Relaxed structures from a DFT study of C on Si's site in Si3N4 (P63/m)

They can include metastable forms, forms that only their symmetry keeps from distorting, and reference structures, such as a clean host or a free molecule. Many lattices were held, and may come from another functional. Learned potentials proposed many of the starting structures, and made any amorphous part.

A supercell with the defect (1 C, 48 N and 35 Si atoms, charge +1, net moment 1 μB), relaxed in r2SCAN:
84
Lattice="3.8027 -6.5865 -5.8122 3.8027 6.5865 -5.8122 7.6055 0 5.8122" pbc="T T T"
N 6.215 -1.973 -9.452
N 9.983 -0.213 -9.472
N 6.586 2.197 -9.438
Si 5.391 -1.529 -7.987
Si 10.03 -1.154 -8.013
N 5.252 0.192 -7.996
Si 7.403 2.67 -7.983
Si 7.836 -2.658 -6.582
N 9.991 -0.21 -6.554
N 6.239 -1.982 -6.547
Si 5.218 1.128 -6.537
Si 9.815 1.516 -6.534
N 6.601 2.168 -6.535
N 4.667 4.584 -5.312
N 5.183 -4.602 -5.092
Si 3.596 -3.904 -5.085
N 3.802 -2.191 -5.081
N 8.635 -2.178 -5.101
N 11.442 -2.186 -5.124
Si 5.403 -1.533 -5.088
Si 13.013 -1.492 -5.067
Si 10.035 -1.153 -5.095
N 5.254 0.191 -5.081
N 12.822 0.225 -5.079
N 8.996 1.976 -5.069
Si 7.404 2.668 -5.087
N 7.573 4.393 -5.084
Si 6.23 5.47 -5.133
N 3.815 2.206 -3.764
Si 3.978 3.937 -3.742
Si 6.013 -5.064 -3.64
N 7.606 -4.4 -3.64
N 10.395 -4.399 -3.64
Si 7.816 -2.682 -3.635
N 6.226 -1.986 -3.63
N 2.372 -0.214 -3.609
N 10.006 -0.217 -3.627
Si 5.205 1.155 -3.649
Si 12.807 1.162 -3.61
Si 9.813 1.505 -3.607
N 6.581 2.208 -3.634
N 10 4.621 -3.627
N 11.414 2.206 -3.493
N 4.824 4.41 -2.272
N 5.186 -4.612 -2.18
Si 11.203 -3.908 -2.185
N 3.776 -2.193 -2.169
N 8.61 -2.205 -2.163
N 11.406 -2.195 -2.184
Si 5.388 -1.519 -2.185
Si 10.005 -1.182 -2.17
N 5.21 0.213 -2.193
N 8.97 1.958 -2.168
Si 7.398 2.682 -2.175
Si 9.206 5.097 -2.189
Si 2.431 -1.117 -2.133
N 7.634 4.402 -2.146
N 12.268 4.585 -1.954
N 3.823 2.218 -0.77
Si 8.991 -5.409 -0.72
N 7.601 -4.39 -0.685
N 10.399 -4.406 -0.727
Si 7.803 -2.672 -0.682
N 6.215 -1.968 -0.718
N 9.904 -0.273 -0.706
N 2.457 -0.142 -0.727
Si 5.189 1.16 -0.736
Si 9.781 1.451 -0.723
Si 2.229 1.572 -0.735
N 11.385 2.072 -0.73
N 6.585 2.188 -0.73
C 11.579 4.576 -0.726
N 10.206 4.715 -0.724
Si 5.371 -1.511 0.722
N 5.211 0.212 0.723
N 8.975 1.966 0.718
Si 7.399 2.68 0.718
N 8.598 -2.201 0.825
Si 10.003 -1.184 0.756
Si 5.192 1.165 2.173
Si 9.812 1.519 2.161
Si 7.761 -2.652 2.293
N 5.221 0.222 3.64
N 8.997 1.992 3.618

A supercell with the defect (1 C, 48 N and 35 Si atoms, charge +1, net moment 1 μB), relaxed in HSE06:
84
Lattice="3.8027 -6.5865 -5.8122 3.8027 6.5865 -5.8122 7.6055 0 5.8122" pbc="T T T"
N 6.217 -1.973 -9.454
N 9.985 -0.213 -9.473
N 6.586 2.194 -9.438
Si 5.391 -1.531 -7.988
Si 10.033 -1.153 -8.014
N 5.249 0.19 -7.996
Si 7.402 2.669 -7.983
Si 7.838 -2.658 -6.582
N 9.993 -0.209 -6.555
N 6.239 -1.982 -6.548
Si 5.22 1.122 -6.536
Si 9.815 1.518 -6.533
N 6.602 2.163 -6.535
N 4.665 4.588 -5.318
N 5.183 -4.601 -5.09
Si 3.595 -3.905 -5.085
N 3.802 -2.193 -5.081
N 8.636 -2.177 -5.101
N 11.445 -2.186 -5.128
Si 5.402 -1.536 -5.088
Si 13.015 -1.49 -5.068
Si 10.038 -1.153 -5.096
N 5.251 0.189 -5.079
N 12.821 0.226 -5.078
N 8.997 1.976 -5.067
Si 7.404 2.667 -5.088
N 7.571 4.391 -5.085
Si 6.23 5.472 -5.135
N 3.815 2.208 -3.768
Si 3.979 3.937 -3.744
Si 6.013 -5.062 -3.639
N 7.607 -4.399 -3.64
N 10.394 -4.399 -3.641
Si 7.817 -2.682 -3.635
N 6.226 -1.986 -3.63
N 2.373 -0.213 -3.609
N 10.007 -0.217 -3.628
Si 5.202 1.154 -3.648
Si 12.804 1.162 -3.609
Si 9.815 1.507 -3.606
N 6.581 2.206 -3.635
N 10 4.622 -3.628
N 11.414 2.207 -3.488
N 4.824 4.412 -2.273
N 5.186 -4.612 -2.179
Si 11.202 -3.909 -2.186
N 3.773 -2.194 -2.168
N 8.609 -2.204 -2.162
N 11.406 -2.196 -2.186
Si 5.386 -1.52 -2.185
Si 10.006 -1.183 -2.172
N 5.207 0.212 -2.191
N 8.97 1.957 -2.167
Si 7.397 2.681 -2.176
Si 9.208 5.097 -2.189
Si 2.43 -1.116 -2.133
N 7.636 4.401 -2.145
N 12.265 4.589 -1.95
N 3.824 2.22 -0.77
Si 8.989 -5.408 -0.72
N 7.601 -4.389 -0.683
N 10.398 -4.406 -0.728
Si 7.804 -2.671 -0.681
N 6.214 -1.969 -0.719
N 9.905 -0.276 -0.706
N 2.457 -0.14 -0.728
Si 5.187 1.159 -0.735
Si 9.776 1.445 -0.722
Si 2.23 1.575 -0.735
N 11.384 2.069 -0.73
N 6.584 2.187 -0.731
C 11.581 4.587 -0.727
N 10.214 4.72 -0.724
Si 5.369 -1.512 0.721
N 5.209 0.211 0.724
N 8.975 1.965 0.719
Si 7.398 2.68 0.717
N 8.598 -2.201 0.826
Si 10.004 -1.185 0.757
Si 5.191 1.165 2.173
Si 9.814 1.521 2.163
Si 7.761 -2.652 2.294
N 5.22 0.223 3.641
N 8.997 1.993 3.619

A supercell with the defect (1 C, 48 N and 35 Si atoms, charge +1, net moment 1 μB), relaxed in PBEsol:
84
Lattice="3.8027 -6.5865 -5.8122 3.8027 6.5865 -5.8122 7.6055 0 5.8122" pbc="T T T"
N 6.228 -1.982 -9.451
N 9.982 -0.203 -9.473
N 6.572 2.195 -9.438
Si 5.399 -1.541 -7.986
Si 10.041 -1.142 -8.014
N 5.244 0.181 -7.992
Si 7.389 2.67 -7.982
Si 7.855 -2.661 -6.584
N 9.993 -0.197 -6.555
N 6.251 -1.994 -6.548
Si 5.193 1.135 -6.538
Si 9.81 1.531 -6.534
N 6.59 2.164 -6.535
N 4.679 4.572 -5.315
N 5.174 -4.59 -5.092
Si 3.581 -3.899 -5.085
N 3.803 -2.189 -5.083
N 8.649 -2.177 -5.101
N 11.441 -2.186 -5.126
Si 5.411 -1.545 -5.09
Si 13.023 -1.511 -5.072
Si 10.046 -1.141 -5.095
N 5.245 0.18 -5.086
N 12.819 0.21 -5.079
N 8.99 1.989 -5.069
Si 7.389 2.668 -5.088
N 7.571 4.39 -5.08
Si 6.232 5.475 -5.134
N 3.814 2.204 -3.771
Si 5.196 1.139 -3.651
Si 3.999 3.936 -3.746
Si 6.007 -5.051 -3.641
N 7.607 -4.401 -3.639
N 10.381 -4.403 -3.639
Si 7.833 -2.684 -3.634
N 6.237 -1.995 -3.631
N 2.37 -0.201 -3.607
N 10.011 -0.202 -3.628
Si 12.8 1.145 -3.609
Si 9.806 1.522 -3.606
N 6.566 2.205 -3.634
N 10.01 4.608 -3.627
N 11.416 2.206 -3.487
N 4.84 4.408 -2.274
N 5.18 -4.6 -2.181
Si 11.187 -3.903 -2.185
N 3.774 -2.194 -2.17
N 8.625 -2.199 -2.16
N 11.407 -2.192 -2.185
Si 5.391 -1.536 -2.185
Si 10.016 -1.164 -2.169
N 5.204 0.197 -2.194
N 8.962 1.975 -2.167
Si 7.381 2.684 -2.174
Si 9.216 5.077 -2.183
Si 2.433 -1.111 -2.133
N 7.633 4.401 -2.142
N 12.279 4.576 -1.951
N 3.823 2.216 -0.776
Si 8.983 -5.423 -0.719
N 7.603 -4.389 -0.678
N 10.385 -4.407 -0.727
Si 7.821 -2.671 -0.679
N 6.222 -1.981 -0.719
N 9.917 -0.248 -0.706
N 2.457 -0.131 -0.727
Si 5.179 1.144 -0.736
Si 9.796 1.483 -0.724
Si 2.22 1.586 -0.736
N 11.391 2.121 -0.734
N 6.568 2.184 -0.73
C 11.591 4.534 -0.726
N 10.216 4.696 -0.723
Si 5.375 -1.529 0.724
N 5.206 0.196 0.723
N 8.969 1.984 0.716
Si 7.382 2.682 0.717
N 8.614 -2.197 0.826
Si 10.015 -1.166 0.754
Si 5.184 1.149 2.174
Si 9.802 1.533 2.161
Si 7.783 -2.65 2.298
N 5.217 0.207 3.642
N 8.988 2.005 3.617

A supercell with the defect (1 C, 48 N and 35 Si atoms, charge +1, net moment 1 μB), relaxed in RPBE:
84
Lattice="3.8027 -6.5865 -5.8122 3.8027 6.5865 -5.8122 7.6055 0 5.8122" pbc="T T T"
N 6.226 -1.979 -9.451
N 9.979 -0.204 -9.472
N 6.576 2.193 -9.438
Si 5.398 -1.539 -7.986
Si 10.038 -1.143 -8.013
N 5.25 0.182 -7.993
Si 7.39 2.668 -7.982
Si 7.852 -2.659 -6.584
N 9.988 -0.199 -6.554
N 6.251 -1.989 -6.547
Si 5.198 1.131 -6.537
Si 9.809 1.528 -6.533
N 6.591 2.163 -6.535
N 4.678 4.58 -5.311
N 5.174 -4.595 -5.092
Si 3.583 -3.901 -5.085
N 3.803 -2.189 -5.083
N 8.645 -2.174 -5.101
N 11.44 -2.186 -5.126
Si 5.411 -1.543 -5.09
Si 13.02 -1.507 -5.07
Si 10.042 -1.142 -5.095
N 5.252 0.181 -5.085
N 12.821 0.212 -5.079
N 8.989 1.984 -5.068
Si 7.391 2.666 -5.088
N 7.571 4.39 -5.081
Si 6.234 5.477 -5.133
N 3.815 2.205 -3.771
Si 5.199 1.141 -3.651
Si 3.996 3.938 -3.745
Si 6.006 -5.053 -3.64
N 7.607 -4.401 -3.64
N 10.385 -4.406 -3.639
Si 7.83 -2.684 -3.635
N 6.237 -1.992 -3.63
N 2.369 -0.202 -3.608
N 10.006 -0.204 -3.627
Si 12.802 1.148 -3.61
Si 9.806 1.519 -3.606
N 6.57 2.204 -3.634
N 10.01 4.612 -3.627
N 11.416 2.206 -3.486
N 4.835 4.411 -2.274
N 5.179 -4.605 -2.18
Si 11.189 -3.906 -2.185
N 3.774 -2.195 -2.171
N 8.62 -2.199 -2.161
N 11.406 -2.193 -2.185
Si 5.392 -1.533 -2.185
Si 10.012 -1.167 -2.17
N 5.209 0.199 -2.194
N 8.962 1.97 -2.167
Si 7.383 2.682 -2.174
Si 9.213 5.081 -2.185
Si 2.435 -1.11 -2.134
N 7.632 4.401 -2.143
N 12.278 4.584 -1.956
N 3.824 2.217 -0.776
Si 8.984 -5.421 -0.719
N 7.602 -4.389 -0.678
N 10.389 -4.411 -0.728
Si 7.818 -2.67 -0.68
N 6.224 -1.976 -0.719
N 9.907 -0.254 -0.706
N 2.46 -0.131 -0.727
Si 5.181 1.145 -0.736
Si 9.791 1.475 -0.723
Si 2.222 1.585 -0.736
N 11.389 2.112 -0.732
N 6.573 2.181 -0.73
C 11.589 4.553 -0.726
N 10.211 4.701 -0.723
Si 5.375 -1.526 0.723
N 5.211 0.198 0.723
N 8.968 1.979 0.717
Si 7.384 2.68 0.717
N 8.61 -2.196 0.825
Si 10.012 -1.169 0.755
Si 5.186 1.151 2.174
Si 9.804 1.531 2.16
Si 7.78 -2.649 2.296
N 5.22 0.209 3.641
N 8.988 2 3.618
